Relaxed structures: Y2VAsO8

One point defect at a time was put into Y2VAsO8: O vacancy (next to 1 V); Y vacancy (site 1 of 2); O interstitial. The perfect cell has 36 atoms. Its lattice was held, and the atoms relaxed.

A neutral O vacancy (next to 1 V) in Y2VAsO8 (I-4m2), 36-atom cell, relaxed in r2SCAN (VASP):
35
Lattice="-7.1011 0 0 0 -7.1011 0 -3.5506 -3.5506 9.4601" pbc="T T T"
Y 0 -7.078 0.001
V -3.551 -3.563 0.026
O -7.101 -4.814 0.458
O -7.101 -2.246 0.477
O -3.551 -4.878 1.108
O -3.551 -2.265 1.136
Y -3.551 -7.115 1.569
As -7.101 -3.54 1.574
O -5.765 -7.015 2.012
O -1.336 -7.015 2.012
O -5.818 -3.538 2.691
O -1.283 -3.538 2.691
V -7.101 -7.211 3.068
Y -3.551 -3.556 3.167
O -3.551 -5.796 3.642
O -3.551 -8.385 3.652
O -7.101 -8.334 4.393
As -3.551 -7.083 4.74
Y -7.101 -3.453 4.712
O -4.864 -3.543 5.202
O -2.237 -3.543 5.202
O -4.845 -7.063 5.841
O -2.256 -7.063 5.841
V -3.551 -3.533 6.305
Y -7.101 -7.178 6.377
O -7.101 -4.886 6.672
O -7.101 -9.412 6.806
O -3.551 -9.323 7.402
O -3.551 -4.839 7.403
Y -3.551 -7.074 7.886
As -7.101 -3.646 7.851
O -8.407 -7.109 8.378
O -5.795 -7.109 8.378
O -8.392 -3.646 8.944
O -5.81 -3.646 8.944

A neutral O vacancy (next to 1 V) in Y2VAsO8 (I-4m2), 36-atom cell, relaxed in PBEsol (VASP):
35
Lattice="-7.0861 0 0 0 -7.0861 0 -3.5431 -3.5431 9.4096" pbc="T T T"
V -3.543 -3.556 0.028
O -7.086 -4.812 0.437
O -7.086 -2.235 0.451
O -3.543 -4.87 1.111
O -3.543 -2.257 1.137
Y -3.543 -7.101 1.561
As -7.086 -3.531 1.567
O -5.756 -7.001 2.003
O -1.33 -7.001 2.003
O -5.797 -3.529 2.696
O -1.289 -3.529 2.696
V -7.086 -7.187 3.051
Y -3.543 -3.549 3.151
O -3.543 -8.375 3.609
O -3.543 -5.78 3.601
O -7.086 -8.311 4.361
As -3.543 -7.07 4.715
Y -7.086 -3.451 4.685
O -4.855 -3.535 5.168
O -2.231 -3.535 5.168
O -4.841 -7.053 5.832
O -2.245 -7.053 5.832
Y -7.086 -7.158 6.345
V -3.543 -3.527 6.27
O -7.086 -4.88 6.61
O -7.086 -9.385 6.749
O -3.543 -9.304 7.371
O -3.543 -4.831 7.369
Y -3.543 -7.061 7.845
As -7.086 -3.639 7.81
O -8.39 -7.094 8.328
O -5.782 -7.094 8.328
O -8.38 -3.636 8.922
O -5.792 -3.636 8.922
Y -3.543 -10.607 9.402

A neutral Y vacancy (site 1 of 2) in Y2VAsO8 (I-4m2), 36-atom cell, spin-polarized, relaxed in r2SCAN (VASP):
{"group": "I-4m2", "cell": {"a": 7.101, "c": 18.92}, "sites": [["As", "2c", 0, 0.5, 0.25], ["As", "4f", 0, 0.5, 0.5883], ["O", "8i", 0, 0.1831, 0.441], ["O", "8i", 0, 0.1847, 0.7742], ["O", "8i", 0, 0.1939, 0.1152], ["O", "8i", 0, 0.3172, 0.6444], ["O", "8i", 0, 0.3175, 0.3076], ["O", "8i", 0, 0.3326, 0.9757], ["V", "2b", 0, 0, 0.5], ["V", "4e", 0, 0, 0.1672], ["Y", "2d", 0, 0.5, 0.75], ["Y", "4e", 0, 0, 0.3328], ["Y", "4f", 0, 0.5, 0.0851]]}

A neutral Y vacancy (site 1 of 2) in Y2VAsO8 (I-4m2), 36-atom cell, spin-polarized, relaxed in PBEsol (VASP):
{"group": "I-4m2", "cell": {"a": 7.086, "c": 18.819}, "sites": [["As", "2c", 0, 0.5, 0.25], ["As", "4f", 0, 0.5, 0.5865], ["O", "8i", 0, 0.1835, 0.441], ["O", "8i", 0, 0.1843, 0.7737], ["O", "8i", 0, 0.196, 0.1159], ["O", "8i", 0, 0.3165, 0.3088], ["O", "8i", 0, 0.3168, 0.645], ["O", "8i", 0, 0.3244, 0.9756], ["V", "2b", 0, 0, 0.5], ["V", "4e", 0, 0, 0.1674], ["Y", "2d", 0, 0.5, 0.75], ["Y", "4e", 0, 0, 0.3334], ["Y", "4f", 0, 0.5, 0.0828]]}

A neutral O interstitial in Y2VAsO8 (I-4m2), 36-atom cell, relaxed in r2SCAN (VASP):
37
Lattice="-7.1011 0 0 0 -7.1011 0 -3.5506 -3.5506 9.4601" pbc="T T T"
O -7.122 -4.885 0.437
O -7.089 -2.32 0.413
O -3.66 -4.849 1.094
O -3.667 -2.237 1.08
As -7.144 -3.593 1.538
Y -3.638 -7.093 1.574
O -1.309 -7.749 1.829
O -5.878 -7.093 2.049
O -1.545 -6.371 2.378
O -1.344 -3.573 2.632
O -5.877 -3.555 2.666
Y -3.621 -3.535 3.124
V -7.14 -7.095 3.185
O -3.595 -8.356 3.606
O -3.819 -5.766 3.671
O -7.161 -8.399 4.274
O -6.991 -5.811 4.315
As -3.643 -7.076 4.724
Y -7.154 -3.561 4.71
O -2.299 -3.592 5.146
O -4.919 -3.479 5.189
O -2.312 -7.036 5.776
O -4.893 -7.191 5.867
Y -7.147 -7.095 6.319
V -3.597 -3.561 6.262
O -7.192 -9.357 6.759
O -7.138 -4.832 6.784
O -3.54 -9.368 7.374
O -3.635 -4.874 7.365
Y -3.595 -7.132 7.859
As -7.152 -3.533 7.871
O -8.456 -7.11 8.309
O -5.843 -7.102 8.376
O -8.441 -3.563 8.975
O -5.86 -3.487 8.964
V -7.177 -7.099 9.447
Y -3.587 -3.604 9.38

A neutral O interstitial in Y2VAsO8 (I-4m2), 36-atom cell, relaxed in PBEsol (VASP):
37
Lattice="-7.0861 0 0 0 -7.0861 0 -3.5431 -3.5431 9.4096" pbc="T T T"
O -7.103 -4.881 0.415
O -7.088 -2.307 0.394
O -3.658 -4.839 1.095
O -3.649 -2.23 1.082
As -7.133 -3.587 1.531
Y -3.628 -7.077 1.568
O -1.302 -7.722 1.807
O -5.86 -7.085 2.033
O -1.548 -6.359 2.373
O -1.35 -3.574 2.642
O -5.86 -3.539 2.67
Y -3.614 -3.527 3.107
V -7.123 -7.084 3.169
O -3.579 -8.347 3.569
O -3.825 -5.749 3.629
O -7.152 -8.385 4.258
O -6.974 -5.797 4.296
As -3.636 -7.061 4.698
Y -7.14 -3.556 4.686
O -2.294 -3.594 5.112
O -4.91 -3.466 5.154
O -2.302 -7.013 5.767
O -4.89 -7.183 5.854
V -3.59 -3.554 6.228
Y -7.133 -7.079 6.285
O -7.185 -9.33 6.701
O -7.111 -4.827 6.727
O -3.523 -9.347 7.338
O -3.634 -4.866 7.331
Y -3.588 -7.118 7.816
As -7.132 -3.524 7.828
O -8.441 -7.085 8.26
O -5.83 -7.094 8.324
O -8.426 -3.565 8.946
O -5.838 -3.468 8.935
Y -3.574 -3.598 9.325
V -7.161 -7.083 9.397
